Relaxed structures from a DFT study of Mg on Sn's site in free-standing monolayer 1T-SnS2

They can include metastable forms and reference structures, such as a clean host or a free molecule. Learned potentials proposed many of the starting structures, and made any amorphous part.

A slab (MgS72Sn35), relaxed in rev-vdW-DF2:
108
Lattice="22.0974 0 0 -11.0487 19.1369 0 0 0 19" pbc="T T F"
S 1.893 1.07 7.823
S 5.665 1.115 7.832
S 16.431 1.117 7.835
S 20.203 1.071 7.826
S -0.001 4.306 7.838
S 3.698 4.275 7.916
S 18.4 4.275 7.921
S -1.845 7.487 7.945
S 1.844 7.487 7.942
S 11.049 16.878 7.933
S 9.23 1.052 7.997
S 12.868 1.053 7.998
S 11.05 4.245 7.979
S 7.385 4.266 7.957
S 14.713 4.267 7.961
S 9.205 7.426 7.975
S 12.894 7.426 7.977
S 5.526 7.454 7.97
S 16.572 7.453 7.975
S 7.354 10.626 7.993
S 11.05 10.576 7.959
S 14.745 10.624 7.995
S -3.687 10.664 8.008
S 0 10.673 8.005
S 3.687 10.666 8.006
S -5.538 13.84 8.035
S -1.847 13.84 8.041
S 1.848 13.841 8.041
S 5.539 13.842 8.036
S 9.185 13.788 7.996
S 12.914 13.786 7.995
S -7.467 16.996 8.039
S -3.703 17.006 8.026
S 0.001 17.012 8.047
S 3.704 17.007 8.029
S 7.468 16.997 8.043
Sn 3.787 0.134 9.123
Sn 18.309 0.136 9.124
Mg 0.001 0.053 9.162
Sn -1.794 3.163 9.337
Sn 1.795 3.164 9.334
Sn 5.52 3.227 9.408
Sn 16.578 3.228 9.412
Sn -3.666 6.385 9.427
Sn 0 6.377 9.396
Sn 3.667 6.385 9.422
Sn 11.049 12.669 9.429
Sn 7.379 0.006 9.465
Sn 11.049 0.005 9.51
Sn 14.718 0.006 9.468
Sn 9.207 3.192 9.464
Sn 12.89 3.192 9.466
Sn 7.356 6.378 9.459
Sn 11.049 6.37 9.467
Sn 14.741 6.378 9.463
Sn 9.194 9.537 9.463
Sn 12.904 9.537 9.465
Sn -5.522 9.57 9.477
Sn -1.84 9.579 9.472
Sn 1.841 9.58 9.47
Sn 5.522 9.57 9.474
Sn 7.389 12.749 9.501
Sn 14.709 12.748 9.501
Sn -3.696 12.772 9.518
Sn 0.001 12.769 9.521
Sn 3.697 12.772 9.518
Sn 9.342 15.897 9.512
Sn 12.757 15.896 9.51
Sn -5.572 15.958 9.52
Sn -1.854 15.951 9.526
Sn 1.855 15.951 9.527
Sn 5.573 15.958 9.523
S 0.002 2.135 10.764
S 3.661 2.06 10.811
S 18.437 2.059 10.815
S 7.336 2.136 10.919
S 14.761 2.136 10.923
S -1.84 5.301 10.863
S 1.843 5.301 10.86
S 5.505 5.3 10.925
S 9.2 5.306 10.947
S 12.896 5.307 10.949
S 16.593 5.3 10.93
S -3.681 8.502 10.944
S 0.001 8.492 10.929
S 3.683 8.502 10.941
S 11.048 8.48 10.946
S -5.655 18.155 10.871
S 5.654 18.156 10.873
S 11.048 2.138 10.968
S 7.355 8.476 10.955
S 14.743 8.477 10.958
S 9.209 11.622 10.956
S 12.89 11.622 10.956
S -5.541 11.7 10.984
S -1.848 11.698 10.988
S 1.848 11.697 10.987
S 5.542 11.699 10.982
S 11.05 14.627 11
S -7.429 14.919 10.985
S -3.712 14.909 11.005
S 0 14.898 11.01
S 3.712 14.909 11.007
S 7.431 14.919 10.987
S -1.867 18.091 10.994
S 1.866 18.091 10.995
S -9.987 17.874 11.172
S 9.996 17.873 11.177

A slab (MgS72Sn35, charge -1, net moment 1 μB), relaxed in rev-vdW-DF2:
108
Lattice="22.0974 0 0 -11.0487 19.1369 0 0 0 19" pbc="T T F"
S 1.887 1.083 8.005
S 5.526 1.06 8.034
S 9.208 1.063 8.024
S 12.887 1.064 8.022
S 16.564 1.064 8.021
S 20.231 1.079 8
S 0.005 4.268 7.993
S 3.685 4.257 8.025
S 7.362 4.252 8.028
S 11.049 4.253 8.025
S 14.733 4.255 8.024
S 18.41 4.265 8.017
S 5.524 7.446 8.022
S 9.206 7.446 8.025
S 12.893 7.446 8.024
S 16.574 7.449 8.021
S -1.841 7.452 8.013
S 1.844 7.451 8.016
S -3.679 10.633 8.022
S 0.002 10.636 8.022
S 3.684 10.634 8.025
S 7.365 10.634 8.023
S 11.051 10.639 8.027
S 14.736 10.635 8.024
S -5.515 13.819 8.019
S -1.836 13.821 8.023
S 1.841 13.822 8.024
S 5.52 13.82 8.02
S 9.206 13.822 8.027
S 12.896 13.827 8.031
S -7.35 17.007 8.01
S -3.674 17.008 8.02
S 0.002 17.011 8.023
S 3.678 17.009 8.017
S 7.356 17.004 7.999
S 11.054 16.966 8.004
Mg 0.002 0.006 9.5
Sn 7.351 0 9.508
Sn 11.05 0.002 9.506
Sn 14.75 0.004 9.502
Sn 18.483 0.008 9.486
Sn 1.81 3.134 9.498
Sn 20.285 3.132 9.479
Sn 5.504 3.176 9.516
Sn 9.201 3.188 9.508
Sn 12.897 3.189 9.508
Sn 16.594 3.18 9.507
Sn -3.675 6.366 9.5
Sn -0.001 6.355 9.489
Sn 3.675 6.366 9.504
Sn 7.361 6.376 9.508
Sn 11.05 6.382 9.505
Sn 14.738 6.378 9.507
Sn -5.523 9.571 9.507
Sn -1.84 9.563 9.503
Sn 1.841 9.563 9.504
Sn 5.526 9.571 9.507
Sn 9.21 9.579 9.509
Sn 12.891 9.58 9.508
Sn -7.371 12.777 9.508
Sn -3.687 12.764 9.503
Sn 0.002 12.76 9.508
Sn 3.69 12.766 9.505
Sn 7.376 12.777 9.506
Sn 11.052 12.787 9.515
Sn -9.234 16.011 9.516
Sn -5.543 15.961 9.499
Sn -1.846 15.952 9.504
Sn 1.85 15.954 9.505
Sn 5.548 15.965 9.495
Sn 9.242 16.008 9.503
Sn -7.43 19.134 9.519
S 3.691 2.138 11.007
S 7.373 2.132 10.995
S 11.049 2.131 10.99
S 14.727 2.134 10.99
S 18.406 2.137 10.991
S -0.004 2.179 10.993
S -1.844 5.312 10.97
S 1.844 5.316 10.978
S 5.53 5.32 10.992
S 9.21 5.319 10.99
S 12.888 5.321 10.989
S 16.569 5.321 10.988
S -3.683 8.504 10.987
S 0.001 8.499 10.982
S 3.685 8.505 10.989
S 7.368 8.507 10.989
S 11.05 8.506 10.99
S 14.732 8.507 10.989
S -5.522 11.694 10.989
S -1.842 11.695 10.988
S 1.845 11.695 10.989
S 5.527 11.695 10.991
S 9.209 11.693 10.992
S 12.892 11.692 10.994
S -7.362 14.879 10.985
S -3.684 14.887 10.985
S 0.002 14.889 10.989
S 3.689 14.891 10.985
S 7.368 14.885 10.983
S 11.049 14.877 11.006
S -9.181 18.062 10.999
S -5.514 18.078 10.987
S -1.837 18.078 10.99
S 1.844 18.08 10.988
S 5.528 18.083 10.976
S 9.169 18.058 10.995

A slab (MgS72Sn35, charge -2), relaxed in rev-vdW-DF2:
108
Lattice="22.0974 0 0 -11.0487 19.1369 0 0 0 19" pbc="T T F"
S 1.875 1.085 8.005
S 5.533 1.06 8.027
S 9.211 1.064 8.023
S 12.887 1.064 8.024
S 16.565 1.06 8.032
S 20.219 1.085 8.009
S -0.001 4.27 7.995
S 3.683 4.263 8.03
S 7.366 4.253 8.031
S 11.049 4.252 8.033
S 14.732 4.252 8.033
S 18.414 4.261 8.032
S 5.526 7.445 8.023
S 9.207 7.442 8.031
S 12.891 7.442 8.032
S 16.571 7.444 8.025
S -1.841 7.45 8.009
S 1.84 7.451 8.008
S -3.682 10.631 8.009
S 0 10.635 8.005
S 3.682 10.632 8.009
S 7.364 10.629 8.023
S 11.049 10.632 8.03
S 14.733 10.628 8.023
S -5.517 13.817 8.005
S -1.838 13.819 8.003
S 1.839 13.82 8.004
S 5.517 13.818 8.007
S 9.2 13.815 8.029
S 12.897 13.815 8.028
S -7.352 17.002 7.991
S -3.676 17.006 8.004
S 0.001 17.011 8.008
S 3.676 17.006 8.007
S 7.351 17.003 7.994
S 11.048 16.969 8.006
Mg -0.001 0 9.499
Sn 3.596 0.001 9.496
Sn 7.341 0 9.498
Sn 11.048 0 9.5
Sn 14.756 0 9.501
Sn 18.501 0 9.503
Sn -1.799 3.115 9.504
Sn 1.798 3.115 9.5
Sn 5.494 3.173 9.508
Sn 9.198 3.185 9.512
Sn 12.899 3.185 9.513
Sn 16.602 3.173 9.511
Sn 0 6.345 9.492
Sn -3.671 6.358 9.502
Sn 3.671 6.358 9.501
Sn 7.357 6.373 9.511
Sn 11.049 6.379 9.514
Sn 14.74 6.373 9.513
Sn -5.524 9.569 9.5
Sn -1.84 9.558 9.49
Sn 1.841 9.559 9.49
Sn 5.524 9.569 9.5
Sn 9.208 9.579 9.51
Sn 12.889 9.579 9.511
Sn -7.378 12.779 9.498
Sn -3.691 12.764 9.487
Sn 0 12.758 9.486
Sn 3.691 12.764 9.488
Sn 7.378 12.779 9.5
Sn 11.049 12.792 9.508
Sn -9.251 16.022 9.498
Sn -5.554 15.965 9.487
Sn -1.851 15.952 9.485
Sn 1.85 15.952 9.488
Sn 5.553 15.964 9.491
Sn 9.249 16.022 9.499
S 3.698 2.133 11.005
S 7.372 2.131 10.992
S 11.048 2.127 10.991
S 14.725 2.131 10.995
S 18.4 2.135 11.009
S 0.001 2.167 10.994
S -1.848 5.322 10.973
S 1.849 5.321 10.972
S 5.532 5.319 10.993
S 9.21 5.318 10.995
S 12.887 5.318 10.996
S 16.565 5.32 10.995
S -3.685 8.509 10.978
S 0 8.505 10.97
S 3.685 8.509 10.977
S 7.367 8.505 10.99
S 11.048 8.502 10.995
S 14.731 8.505 10.991
S -5.522 11.693 10.976
S -1.842 11.696 10.968
S 1.842 11.696 10.968
S 5.522 11.692 10.976
S 9.208 11.686 10.992
S 12.89 11.686 10.992
S -7.365 14.876 10.968
S -3.683 14.885 10.966
S -0.001 14.886 10.966
S 3.683 14.885 10.969
S 7.365 14.875 10.97
S 11.048 14.868 11.005
S -9.171 18.053 10.991
S -5.517 18.077 10.967
S -1.839 18.073 10.975
S 1.838 18.073 10.977
S 5.516 18.077 10.971
S 9.172 18.052 10.994
